Relaxed surfaces of AgNO3 (Pbca)

Miller indices refer to the conventional cell with roughly a = 6.9 Å, b = 7.2 Å, c = 10.0 Å. A slab's termination, or an adsorbate's site, needn't be the most stable one. Unless it was free, the lattice is the bulk crystal's, which may come from another functional.

A (100) slab (16 Ag, 16 N and 48 O atoms), relaxed in r2SCAN+rVV10:
80
Lattice="7.1979 0 0 0 10.0964 0 0 0 27.858" pbc="T T F"
O 5.929 1.668 7.148
O 4.868 6.716 7.148
N 6.505 0.948 7.97
O 4.471 4.741 7.984
N 4.292 5.996 7.97
O 6.326 9.789 7.984
Ag 6.6 3.801 8.176
Ag 4.196 8.85 8.176
O 3.57 1.363 8.85
O 0.096 1.456 8.818
O 0.029 6.411 8.85
O 3.503 6.504 8.818
O 1.097 4.681 9.607
O 2.502 9.729 9.607
N 2.771 0.872 9.663
N 0.828 5.92 9.663
Ag 3.321 3.763 9.854
Ag 0.277 8.811 9.854
O 2.244 1.589 10.551
O 5.64 3.193 10.612
O 1.355 6.637 10.551
O 5.157 8.241 10.612
Ag 7.089 1.172 11.297
Ag 3.708 6.22 11.297
O 4.885 0.161 11.406
N 6.211 3.989 11.399
O 5.912 5.209 11.406
N 4.586 9.037 11.399
O 7.106 3.561 12.163
O 3.69 8.61 12.163
O 3.453 3.563 12.35
O 0.146 8.611 12.35
O 1.23 0.235 13.114
Ag 3.407 1.182 13.098
O 2.369 5.283 13.114
Ag 0.192 6.23 13.098
N 2.615 4.047 13.15
N 0.984 9.095 13.15
O 5.654 1.747 13.879
O 5.143 6.795 13.879
O 2.055 3.301 13.979
O 1.544 8.349 13.979
N 6.214 1.001 14.708
O 4.829 4.813 14.744
N 4.583 6.049 14.708
O 5.968 9.861 14.744
Ag 7.006 3.866 14.76
Ag 3.791 8.915 14.76
O 7.052 1.485 15.508
O 3.745 6.534 15.508
O 3.508 1.487 15.695
O 0.091 6.535 15.695
N 2.612 1.06 16.459
O 1.286 4.887 16.452
N 0.987 6.108 16.459
O 2.313 9.935 16.452
Ag 3.49 3.876 16.561
Ag 0.109 8.924 16.561
O 2.041 1.856 17.246
O 1.558 6.904 17.246
O 5.843 3.459 17.307
O 4.954 8.507 17.307
Ag 6.92 1.285 18.004
Ag 3.876 6.333 18.004
N 6.37 4.176 18.195
N 4.427 9.224 18.195
O 4.696 0.367 18.251
O 6.101 5.415 18.251
O 3.695 3.593 19.04
O 7.169 3.685 19.008
O 7.102 8.641 19.04
O 3.628 8.733 19.008
Ag 3.002 1.247 19.682
Ag 0.597 6.295 19.682
O 0.872 0.308 19.874
N 2.906 4.1 19.888
O 2.727 5.356 19.874
N 0.693 9.148 19.888
O 2.33 3.38 20.71
O 1.269 8.428 20.71

A (010) slab (16 Ag, 16 N and 48 O atoms), relaxed in r2SCAN+rVV10:
80
Lattice="6.7203 0 0 0 10.0964 0 0 0 28.6241" pbc="T T F"
O 1.472 1.53 7.197
O 4.832 3.519 7.197
N 0.715 0.82 7.929
Ag 3.722 1.367 7.876
Ag 0.362 3.681 7.876
N 4.075 4.229 7.929
O 4.336 5.413 8.154
O 0.976 9.732 8.154
O 6.42 1.383 8.434
O 3.06 3.666 8.434
O 0.088 6.731 9.18
O 3.448 8.414 9.18
O 4.313 0.234 9.735
O 0.953 4.814 9.735
N 0.881 6.079 9.859
N 4.241 9.066 9.859
Ag 4.149 6.233 10.403
Ag 0.788 8.911 10.403
O 1.796 1.48 10.697
O 5.156 3.568 10.697
O 1.636 6.626 10.702
O 4.996 8.518 10.702
Ag 6.077 1.195 10.953
Ag 2.717 3.854 10.953
N 2.527 1.015 11.615
N 5.887 4.033 11.615
O 5.807 5.25 11.91
O 2.447 9.894 11.91
O 3.325 1.774 12.204
O 6.685 3.274 12.204
O 3.424 6.741 12.826
O 0.063 8.404 12.826
O 5.831 0.248 13.127
O 2.471 4.8 13.127
N 2.562 6.032 13.382
N 5.922 9.112 13.382
Ag 5.988 6.254 14.09
Ag 2.628 8.89 14.09
O 1.781 6.543 14.222
O 5.141 8.602 14.222
O 1.58 1.495 14.402
O 4.94 3.553 14.402
Ag 4.092 1.206 14.534
Ag 0.732 3.842 14.534
N 0.798 0.984 15.242
N 4.158 4.064 15.242
O 4.25 5.297 15.497
O 0.89 9.848 15.497
O 6.657 1.692 15.798
O 3.297 3.356 15.798
O 0.035 6.822 16.42
O 3.395 8.322 16.42
O 4.273 0.202 16.715
O 0.913 4.846 16.715
N 0.833 6.063 17.009
N 4.194 9.081 17.009
Ag 4.004 6.243 17.671
Ag 0.644 8.902 17.671
O 1.724 1.578 17.922
O 5.085 3.47 17.922
O 1.564 6.528 17.928
O 4.924 8.617 17.928
Ag 5.932 1.185 18.221
Ag 2.572 3.863 18.221
N 2.479 1.03 18.765
N 5.839 4.018 18.765
O 5.768 5.283 18.889
O 2.408 9.862 18.889
O 3.272 1.683 19.444
O 6.633 3.366 19.444
O 3.661 6.431 20.19
O 0.3 8.714 20.19
O 5.744 0.365 20.47
O 2.384 4.684 20.47
N 2.646 5.868 20.695
Ag 6.359 6.415 20.748
Ag 2.998 8.729 20.748
N 6.006 9.277 20.695
O 1.888 6.578 21.427
O 5.248 8.567 21.427

A (001) slab (16 Ag, 16 N and 48 O atoms), relaxed in r2SCAN+rVV10:
80
Lattice="7.1979 0 0 0 6.7203 0 0 0 33.0617" pbc="T T F"
O 5.094 0.125 7.208
O 1.495 3.235 7.208
O 3.911 5.03 7.276
O 0.312 5.05 7.276
N 1.018 4.198 7.84
N 4.617 5.882 7.84
Ag 0.167 0.676 7.896
Ag 3.766 2.685 7.896
O 2.404 0.799 8.691
O 6.003 2.562 8.691
O 1.241 4.296 9.099
O 4.84 5.785 9.099
N 2.663 0.795 9.924
N 6.262 2.565 9.924
Ag 3.372 4.269 10.196
Ag 6.971 5.811 10.196
O 3.512 1.599 10.377
O 7.111 1.761 10.377
O 5.698 3.371 10.699
O 2.099 6.71 10.699
O 2.068 3.363 12.243
O 5.667 6.717 12.243
O 3.489 4.958 12.592
O 7.088 5.122 12.592
Ag 3.373 0.794 12.782
Ag 6.971 2.566 12.782
N 2.624 4.161 13.03
N 6.223 5.92 13.03
O 1.191 0.851 13.769
O 4.79 2.509 13.769
O 2.346 4.163 14.257
O 5.945 5.917 14.257
N 0.923 0.812 15
N 4.521 2.548 15
Ag 0.16 4.135 15.208
Ag 3.759 5.945 15.208
O 0.063 1.594 15.471
O 3.662 1.766 15.471
O 5.085 3.372 15.754
O 1.486 6.709 15.754
O 5.085 0.011 17.307
O 1.486 3.349 17.307
O 0.063 4.954 17.591
O 3.662 5.126 17.591
Ag 0.16 0.775 17.853
Ag 3.759 2.585 17.853
N 0.923 4.172 18.062
N 4.521 5.908 18.062
O 2.346 0.803 18.804
O 5.945 2.557 18.804
O 1.191 4.211 19.293
O 4.79 5.869 19.293
N 2.624 0.8 20.031
N 6.223 2.56 20.031
Ag 3.373 4.154 20.279
Ag 6.971 5.927 20.279
O 3.489 1.598 20.47
O 7.088 1.762 20.47
O 2.068 0.003 20.819
O 5.667 3.357 20.819
O 5.698 0.01 22.363
O 2.099 3.35 22.363
O 3.512 4.959 22.684
O 7.111 5.121 22.684
Ag 3.372 0.909 22.865
Ag 6.971 2.451 22.865
N 2.663 4.155 23.138
N 6.262 5.925 23.138
O 1.241 0.935 23.963
O 4.84 2.425 23.963
O 2.404 4.159 24.371
O 6.003 5.922 24.371
N 1.018 0.838 25.221
N 4.617 2.522 25.221
Ag 0.167 4.036 25.166
Ag 3.766 6.045 25.166
O 0.312 1.69 25.785
O 3.911 1.67 25.785
O 5.094 3.485 25.854
O 1.495 6.595 25.854

A (021) slab (32 Ag, 32 N and 96 O atoms), relaxed in r2SCAN+rVV10 with the first 64 atoms held:
160
Lattice="6.7203 0 0 0 21.4373 0 0 0 27.0293" pbc="T T F"
O 4.194 9.013 11.196
O 5.886 19.731 11.196
N 5.915 2.37 11.259
N 4.165 13.089 11.259
O 1.588 5.024 11.412
N 4.165 7.763 11.353
O 1.772 15.743 11.412
N 5.915 18.482 11.353
O 3.369 0.018 11.498
O 6.712 10.737 11.498
Ag 4.139 4.824 11.599
Ag 5.941 15.542 11.599
Ag 2.581 2.427 12.041
Ag 0.779 13.145 12.041
O 3.351 7.232 12.142
O 0.009 17.951 12.142
O 5.132 2.226 12.227
O 4.948 12.945 12.227
N 0.805 10.206 12.287
N 2.555 20.925 12.287
N 0.805 4.88 12.38
O 0.834 8.956 12.444
N 2.555 15.599 12.38
O 2.526 19.675 12.444
O 6.712 5.79 12.656
O 3.369 16.509 12.656
O 1.772 0.211 12.945
Ag 4.139 10.657 12.928
O 1.588 10.93 12.945
Ag 5.941 21.375 12.928
O 0.834 3.813 13.049
O 2.526 14.532 13.049
O 4.194 4.646 13.98
O 5.886 15.365 13.98
O 5.132 8.248 14.084
Ag 2.581 8.521 14.102
O 4.948 18.966 14.084
Ag 0.779 19.239 14.102
O 3.351 2.669 14.373
O 0.009 13.387 14.373
N 4.165 3.579 14.649
O 5.886 10.221 14.586
N 5.915 14.297 14.649
O 4.194 20.94 14.586
N 5.915 8.971 14.743
N 4.165 19.69 14.743
O 1.772 6.232 14.802
O 1.588 16.951 14.802
O 6.712 1.226 14.888
O 3.369 11.945 14.888
Ag 5.941 6.032 14.989
Ag 4.139 16.751 14.989
Ag 0.779 3.635 15.431
Ag 2.581 14.354 15.431
O 0.009 8.441 15.532
O 3.351 19.159 15.532
O 4.948 3.435 15.617
O 5.132 14.153 15.617
N 0.805 0.696 15.677
N 2.555 11.414 15.677
N 2.555 6.089 15.77
O 2.526 10.165 15.834
N 0.805 16.807 15.77
O 0.834 20.883 15.834
O 5.323 5.867 7.138
O 4.757 16.585 7.138
O 4.554 2.349 7.281
O 5.527 13.068 7.281
O 3.316 0.6 7.642
Ag 3.098 6.264 7.603
O 0.044 11.318 7.642
Ag 0.262 16.983 7.603
O 6.023 7.815 7.818
O 3.009 9.376 7.792
O 4.057 18.534 7.818
O 0.351 20.095 7.792
N 4.346 1.252 7.852
O 1.907 3.947 7.921
N 6.047 6.579 7.9
N 5.735 11.971 7.852
O 1.454 14.666 7.921
N 4.033 17.298 7.9
Ag 6.201 3.653 8.179
Ag 3.88 14.372 8.179
Ag 0.835 1.204 8.61
Ag 2.525 11.923 8.61
O 5.209 0.802 8.681
O 0.069 5.981 8.726
O 4.872 11.52 8.681
O 3.291 16.699 8.726
N 2.371 9.001 8.774
N 0.989 19.72 8.774
N 2.619 3.701 8.923
N 0.741 14.42 8.923
O 2.306 7.761 9.072
O 1.054 18.479 9.072
O 3.512 4.516 9.258
O 6.569 15.234 9.258
Ag 5.929 9.493 9.5
O 1.761 9.806 9.521
Ag 4.152 20.212 9.5
O 1.6 20.525 9.521
O 2.448 2.646 9.584
O 0.912 13.365 9.584
O 5.872 3.429 10.58
O 4.208 14.148 10.58
O 4.93 7.034 10.672
Ag 0.685 7.325 10.738
O 5.15 17.752 10.672
Ag 2.675 18.043 10.738
O 0.03 1.476 11.007
O 3.33 12.195 11.007
O 3.39 6.983 16.022
O 6.69 17.701 16.022
Ag 4.046 1.134 16.291
Ag 6.035 11.853 16.291
O 1.57 1.425 16.357
O 2.512 5.03 16.449
O 1.79 12.144 16.357
O 0.848 15.748 16.449
O 5.808 5.813 17.445
O 4.272 16.531 17.445
O 4.96 9.371 17.508
Ag 0.792 9.684 17.529
O 5.121 20.09 17.508
Ag 2.568 20.403 17.529
O 0.152 3.943 17.772
O 3.208 14.662 17.772
O 5.666 0.698 17.958
O 4.414 11.417 17.958
N 5.979 4.758 18.106
N 4.101 15.476 18.106
O 3.429 2.478 18.303
O 1.849 7.657 18.349
N 4.349 10.176 18.256
O 6.652 13.197 18.303
O 1.512 18.376 18.349
N 5.731 20.895 18.256
Ag 4.195 7.254 18.42
Ag 5.885 17.973 18.42
Ag 2.841 4.806 18.85
Ag 0.52 15.524 18.85
N 2.687 1.879 19.129
O 5.267 4.512 19.109
N 0.673 12.598 19.129
O 4.814 15.23 19.109
O 2.663 0.643 19.211
N 0.985 7.207 19.177
O 3.712 9.801 19.237
O 0.697 11.362 19.211
N 2.375 17.925 19.177
O 6.369 20.52 19.237
Ag 6.459 2.195 19.426
O 6.677 7.859 19.387
Ag 3.622 12.913 19.426
O 3.404 18.578 19.387
O 1.194 6.11 19.748
O 2.166 16.829 19.748
O 1.963 2.592 19.892
O 1.397 13.311 19.892
